Relaxed surfaces of LiPdPb4 (I4/mcm)

Miller indices refer to the conventional cell with roughly a = 7.0 Å, c = 12.4 Å. A slab's termination, or an adsorbate's site, needn't be the most stable one. Unless it was free, the lattice is the bulk crystal's, which may come from another functional.

A (211) slab (8 Li, 32 Pb and 8 Pd atoms), relaxed in r2SCAN+rVV10 with the first 21 atoms held:
48
Lattice="7.8034 0 0 -1.4456 12.4514 0 0 0 25.8404" pbc="T T F"
Pb 4.974 1.131 10.676
Pb 6.611 9.406 10.737
Pb 5.474 6.037 11.036
Li 0 0 11.117
Pb 0.884 6.414 11.197
Pb -0.253 3.045 11.497
Pb 1.384 11.32 11.557
Pd 2.36 1.753 11.868
Pb 3.46 8.328 12.018
Li 4.72 3.506 12.619
Pb 4.535 11.136 13.221
Pd 7.081 5.26 13.371
Pb 1.891 3.968 13.742
Pb 6.611 8.144 13.682
Pb 0.754 0.599 14.041
Li 1.637 7.013 14.122
Pb 3.967 0.976 14.203
Pb 1.384 10.058 14.502
Pb 4.467 5.882 14.562
Pd 3.998 8.766 14.874
Pb 6.543 2.889 15.023
Pb -0.221 9.319 7.241
Pb 1.674 6.609 7.58
Pb 4.665 2.297 7.695
Pd 2.333 3.898 7.884
Li 4.648 5.535 8.003
Pb 2.291 11.457 8.092
Pb 5.456 11.79 8.171
Pb 4.551 8.589 8.343
Pb -0.419 4.299 8.529
Pb 1.742 1.36 9.025
Pd -0.732 7.168 9.02
Li 1.722 8.919 9.641
Pd 3.995 10.672 10.399
Pb 2.956 4.167 10.455
Li 6.277 10.61 15.647
Pb -0.142 5.817 16.168
Pd 0.903 12.262 16.229
Pb 2.176 2.634 16.655
Pb 3.447 10.91 16.894
Pb 2.53 7.726 17.103
Pb 5.693 8.11 17.199
Li 4.902 1.524 17.316
Pd 7.35 3.306 17.528
Pb 4.911 4.803 17.627
Pb 0.025 0.504 17.768
Pb 0.428 10.176 18.059
Li 1.777 4.968 18.293

A (110) slab (6 Li, 24 Pb and 6 Pd atoms), relaxed in r2SCAN+rVV10 with the first 12 atoms held:
36
Lattice="7.8034 0 0 -1.6374 7.6297 0 0 0 27.5325" pbc="T T F"
Pb 5.981 0.38 12.115
Pb 4.906 3.435 12.115
Pb 2.329 5.517 12.115
Pb -0.884 5.927 12.115
Pb 2.83 0.866 13.717
Pb 0.253 2.949 13.717
Li 0 0 14.567
Pd 5.443 1.907 14.567
Li 3.083 3.815 14.567
Pd 0.723 5.722 14.567
Pb 5.913 4.681 15.418
Pb 3.336 6.763 15.418
Pb 7.004 1.714 7.261
Pb 3.882 2.101 7.261
Pb 1.239 4.236 7.261
Pb 0.206 7.208 7.261
Pb 5.981 4.626 8.53
Pb 3.268 6.818 8.53
Li 3.128 3.87 9.687
Li 6.121 7.574 9.687
Pd 5.443 1.907 9.763
Pd 0.723 5.722 9.763
Pb 2.827 0.869 10.398
Pb 0.256 2.946 10.398
Pb 7.099 1.7 16.99
Pb 3.788 2.115 16.99
Pb 1.273 4.147 16.99
Pb 0.172 7.298 16.99
Pb 5.885 4.703 18.598
Pb 3.364 6.741 18.598
Pd 5.443 1.907 19.218
Pd 0.723 5.722 19.218
Li 3.096 3.831 19.644
Li 6.153 7.614 19.644
Pb 2.896 0.812 20.188
Pb 0.187 3.002 20.188

A (112) slab (6 Li, 24 Pb and 6 Pd atoms), relaxed in r2SCAN+rVV10:
36
Lattice="7.8034 0 0 0 9.8098 0 0 0 25.8646" pbc="T T F"
Li 0.637 9.802 7.431
Pb 2.002 2.585 7.695
Pb 4.815 0.797 8.021
Pb 4.828 4.125 7.992
Pb 0.967 7.275 9.024
Pb 4.153 7.362 9.02
Pd 2.474 0.019 9.375
Pd 2.512 4.89 9.429
Pb 7.561 4.079 9.949
Pb 7.522 0.875 10.077
Pb 3.297 2.439 10.626
Li 4.841 4.945 11.042
Li 4.807 9.746 11.089
Pb 6.578 7.352 11.366
Pb 1.847 8.91 11.914
Pb 1.857 5.757 11.964
Pb 0.868 2.464 12.823
Pd 7.081 4.898 12.932
Pd 7.081 9.806 12.932
Pb 5.49 2.464 13.042
Pb 4.5 5.757 13.901
Pb 4.511 8.91 13.95
Pb 7.584 7.352 14.498
Li 1.517 4.945 14.823
Li 1.551 9.746 14.775
Pb 3.06 2.439 15.238
Pb 6.639 0.875 15.787
Pb 6.601 4.079 15.916
Pd 3.845 4.89 16.435
Pd 3.884 0.019 16.489
Pb 5.391 7.275 16.841
Pb 2.205 7.362 16.845
Pb 1.542 0.797 17.844
Pb 1.53 4.125 17.872
Pb 4.355 2.585 18.169
Li 5.721 9.802 18.433

A (112) slab (10 Li, 40 Pb and 10 Pd atoms), relaxed in r2SCAN+rVV10:
60
Lattice="7.8034 0 0 0 9.8098 0 0 0 33.4943" pbc="T T F"
Li 0.486 0.003 7.456
Pb 2.018 2.572 7.668
Pb 4.784 0.754 8.021
Pb 4.807 4.133 8.02
Pb 0.921 7.267 8.942
Pb 4.12 7.352 9.001
Pd 2.422 0.006 9.344
Pd 2.474 4.899 9.421
Pb 7.531 4.092 9.994
Pb 7.493 0.9 10.124
Pb 3.183 2.428 10.616
Li 4.773 4.96 11.069
Li 4.756 9.721 11.069
Pb 6.555 7.35 11.291
Pb 1.818 8.9 11.892
Pb 1.841 5.762 11.966
Pd 7.026 0.001 12.924
Pb 5.478 2.454 12.852
Pd 7.026 4.897 12.9
Pb 0.89 2.462 12.959
Pb 4.441 5.772 13.999
Pb 4.423 8.953 13.991
Pb 7.569 7.355 14.394
Li 1.595 0.01 14.8
Li 1.611 4.903 14.865
Pb 3.362 2.454 15.229
Pb 6.605 0.844 15.715
Pb 6.602 4.05 15.702
Pb 2.395 7.366 16.533
Pd 3.998 0.02 16.747
Pd 3.998 4.892 16.747
Pb 5.601 7.366 16.961
Pb 1.39 0.844 17.779
Pb 1.393 4.05 17.792
Pb 4.634 2.454 18.265
Li 6.384 4.903 18.629
Li 6.4 0.01 18.694
Pb 0.426 7.355 19.1
Pb 3.555 5.772 19.495
Pb 3.573 8.953 19.503
Pb 7.105 2.462 20.535
Pd 0.969 0.001 20.571
Pb 2.517 2.454 20.642
Pd 0.969 4.897 20.594
Pb 6.154 5.762 21.528
Pb 6.178 8.9 21.602
Pb 1.44 7.35 22.203
Li 3.222 4.96 22.425
Li 3.24 9.721 22.425
Pb 4.812 2.428 22.878
Pb 0.502 0.9 23.371
Pb 0.464 4.092 23.5
Pd 5.521 4.899 24.073
Pd 5.573 0.006 24.151
Pb 3.875 7.352 24.493
Pb 7.074 7.267 24.553
Pb 3.211 0.754 25.473
Pb 3.188 4.133 25.475
Pb 5.978 2.572 25.826
Li 7.509 0.003 26.039

A (321) slab (12 Li, 48 Pb and 12 Pd atoms), relaxed in r2SCAN+rVV10 with the first 27 atoms held:
72
Lattice="7.8034 0 0 0.1918 19.6949 0 0 0 26.0481" pbc="T T F"
Pb 2.898 3.938 11.01
Pd 0.915 14.153 11.105
Pb 1.384 11.255 11.238
Pb 5.474 5.954 11.529
Pb 0.884 6.351 11.631
Li 3.275 16 11.58
Pb 4.974 1.051 11.922
Pb 3.46 8.368 12.15
Pd 5.635 17.848 12.055
Pb 7.55 3.067 12.441
Li 0 0 12.53
Pb 0.445 16.627 12.619
Pb 4.535 11.327 12.91
Pd 2.36 1.847 13.005
Pb 3.022 18.644 13.138
Pb 7.112 13.344 13.429
Li 4.72 3.695 13.48
Pb 2.521 13.741 13.531
Pb 6.611 8.44 13.823
Pd 7.081 5.542 13.955
Pb 5.097 15.757 14.05
Pb 1.384 10.457 14.341
Li 1.637 7.389 14.43
Pb 1.891 4.322 14.519
Pb 6.173 18.716 14.811
Pd 3.998 9.237 14.905
Pb 4.467 6.339 15.038
Pb 7.548 8.591 7.242
Pb 2.338 10.764 7.799
Pb 5.516 11.143 7.858
Li 7.689 1.402 7.997
Pb 1.583 5.869 7.987
Pb 0.372 13.302 8.323
Li 4.524 4.964 8.512
Pb 4.466 8.026 8.465
Pd 2.047 3.133 8.605
Pb 4.526 1.739 8.705
Pb 1.397 16.163 9.043
Pb 7.205 3.907 9.354
Pd 7.049 6.782 9.355
Pb 3.41 13.315 9.649
Pb 3.999 18.222 9.626
Li 1.666 8.527 9.705
Pb 7.111 18.609 9.677
Pd 3.94 10.387 10.233
Pb 1.756 0.871 10.314
Pb 6.214 15.474 10.294
Pb 6.593 9.331 10.559
Li 6.303 12.366 10.628
Pb 0.711 1.028 15.338
Pb 3.998 1.42 15.389
Li 6.241 11.138 15.378
Pd 0.859 12.93 15.703
Pb 0.441 15.762 15.746
Pb 6.446 3.406 15.752
Pb 3.006 17.745 16.263
Li 3.277 14.692 16.476
Pb 3.432 11.631 16.621
Pd 5.646 16.644 16.627
Pb 7.773 6.345 16.708
Pb 5.724 8.782 17.243
Pb 6.25 13.773 17.171
Pb 2.549 8.499 17.279
Pd 2.446 0.618 17.506
Li 0.213 18.289 17.472
Pb 2.121 3.558 17.634
Pb 0.42 11.064 17.752
Pd 7.159 4.03 18.23
Pb 4.838 5.651 18.182
Pb 5.161 19.055 18.19
Li 4.809 2.406 18.412
Pb 7.736 1.353 18.654

A (310) slab (10 Li, 40 Pb and 10 Pd atoms), relaxed in r2SCAN+rVV10:
60
Lattice="12.1385 0 0 -6.0692 10.9677 0 0 0 23.9546" pbc="T T F"
Pb 1.666 0.031 7.24
Pb 10.472 0.031 7.24
Pb -1.762 4.309 7.18
Pb 1.762 4.309 7.18
Li 6.069 6.698 7.707
Li 0 6.793 7.702
Pb -1.75 9.268 7.735
Pb 1.75 9.268 7.735
Pb 4.276 1.748 7.84
Pb 7.863 1.748 7.84
Pd -2.876 6.71 8.061
Pd 2.876 6.71 8.061
Pb 4.388 4.633 9.308
Pb 7.751 4.633 9.308
Pb -4.445 8.537 9.499
Pb 4.445 8.537 9.499
Li 0 10.935 9.665
Pb 1.673 2.599 9.82
Pb 10.466 2.599 9.82
Pd 3.029 0.03 9.862
Pd 9.109 0.03 9.862
Li 0 0.06 9.882
Pb -1.625 6.154 10.386
Pb 1.625 6.154 10.386
Pb 4.421 1.832 11.531
Pb 7.717 1.832 11.531
Pb -1.655 9.119 11.515
Pb 1.655 9.119 11.515
Li 0 4.387 11.977
Pd 3.2 4.387 11.977
Li 6.069 4.387 11.977
Pd 8.939 4.387 11.977
Pb 4.421 6.942 12.424
Pb 7.717 6.942 12.424
Pb -4.414 10.623 12.44
Pb 4.414 10.623 12.44
Pb 1.625 2.62 13.568
Pb 10.514 2.62 13.568
Pb -1.673 6.175 14.135
Pb 1.673 6.175 14.135
Pd -3.029 8.744 14.092
Li 0 8.714 14.073
Pd 3.029 8.744 14.092
Li 6.069 8.807 14.289
Pb 4.445 0.237 14.456
Pb 7.693 0.237 14.456
Pb 4.388 4.142 14.647
Pb 7.751 4.142 14.647
Pd 2.876 2.064 15.893
Pd 9.262 2.064 15.893
Pb 4.276 7.026 16.115
Pb 7.863 7.026 16.115
Li 6.069 2.076 16.248
Pb -4.319 10.474 16.219
Pb 4.319 10.474 16.219
Li 0 1.981 16.253
Pb -1.666 8.743 16.714
Pb 1.666 8.743 16.714
Pb -1.762 4.465 16.775
Pb 1.762 4.465 16.775

A (100) slab (6 Li, 24 Pb and 6 Pd atoms), relaxed in r2SCAN+rVV10:
36
Lattice="6.9366 0 0 0 12.1385 0 0 0 23.6225" pbc="T T F"
Pb 1.308 2.012 7.171
Pb 5.628 4.057 7.171
Pb 5.628 8.081 7.171
Pb 1.308 10.126 7.171
Li 3.49 0 8.262
Li 3.447 6.069 8.262
Pd 3.468 3.035 8.617
Pd 3.468 9.104 8.617
Pb 5.921 1.646 9.368
Pb 1.016 4.424 9.368
Pb 1.016 7.715 9.368
Pb 5.921 10.493 9.368
Pb 2.233 1.647 10.695
Pb 4.704 4.422 10.695
Pb 4.704 7.716 10.695
Pb 2.233 10.492 10.695
Li 0 0 11.811
Pd 0 3.035 11.811
Li 0 6.069 11.811
Pd 0 9.104 11.811
Pb 4.704 1.647 12.927
Pb 2.233 4.422 12.927
Pb 2.233 7.716 12.927
Pb 4.704 10.492 12.927
Pb 1.016 1.646 14.254
Pb 5.921 4.424 14.254
Pb 5.921 7.715 14.254
Pb 1.016 10.493 14.254
Pd 3.468 3.035 15.006
Pd 3.468 9.104 15.006
Li 3.447 0 15.361
Li 3.49 6.069 15.361
Pb 5.628 2.012 16.452
Pb 1.308 4.057 16.452
Pb 1.308 8.081 16.452
Pb 5.628 10.126 16.452

A (102) slab (10 Li, 40 Pb and 10 Pd atoms), relaxed in r2SCAN+rVV10:
60
Lattice="6.9366 0 0 0 18.4339 0 0 0 24.5564" pbc="T T F"
Pb 2.164 4.674 7.524
Pb 5.399 8.48 7.477
Pb 4.773 13.891 7.524
Pb 1.538 17.697 7.477
Pb 2.035 7.981 7.641
Pb 4.902 17.198 7.641
Li 3.425 1.656 7.693
Li 3.512 10.873 7.693
Pb 5.664 3.705 8.172
Pb 1.273 12.922 8.172
Pd 6.84 6.277 8.332
Pd 0.097 15.494 8.332
Pb 0.871 1.7 9.465
Pb 6.066 10.917 9.465
Pb 4.244 6.297 9.551
Pb 2.692 15.514 9.551
Pd 3.287 3.329 9.923
Pd 3.649 12.546 9.923
Li 0.085 8.112 10.187
Li 6.852 17.329 10.187
Pb 4.389 0.58 10.377
Pb 2.548 9.796 10.377
Pb 1.022 5.068 10.533
Pb 5.914 14.285 10.533
Pb 5.573 3.299 11.652
Pb 1.364 12.516 11.652
Pb 4.776 8.309 12.153
Pb 2.16 17.526 12.153
Pd 6.753 0.774 12.278
Li 3.468 5.383 12.278
Pd 0.183 9.991 12.278
Li 3.468 14.6 12.278
Pb 2.16 2.456 12.404
Pb 4.776 11.673 12.404
Pb 1.364 7.467 12.905
Pb 5.573 16.684 12.905
Pb 5.914 5.698 14.023
Pb 1.022 14.915 14.023
Pb 4.389 0.969 14.179
Pb 2.548 10.186 14.179
Li 6.852 2.654 14.37
Li 0.085 11.87 14.37
Pd 3.649 7.436 14.633
Pd 3.287 16.653 14.633
Pb 2.692 4.469 15.005
Pb 4.244 13.686 15.005
Pb 6.066 9.066 15.091
Pb 0.871 18.283 15.091
Pd 0.097 4.489 16.224
Pd 6.84 13.706 16.224
Pb 1.273 7.06 16.385
Pb 5.664 16.277 16.385
Pb 4.902 2.784 16.915
Li 3.512 9.11 16.863
Pb 2.035 12.001 16.915
Li 3.425 18.327 16.863
Pb 4.773 6.092 17.032
Pb 2.164 15.309 17.032
Pb 1.538 2.286 17.08
Pb 5.399 11.503 17.08
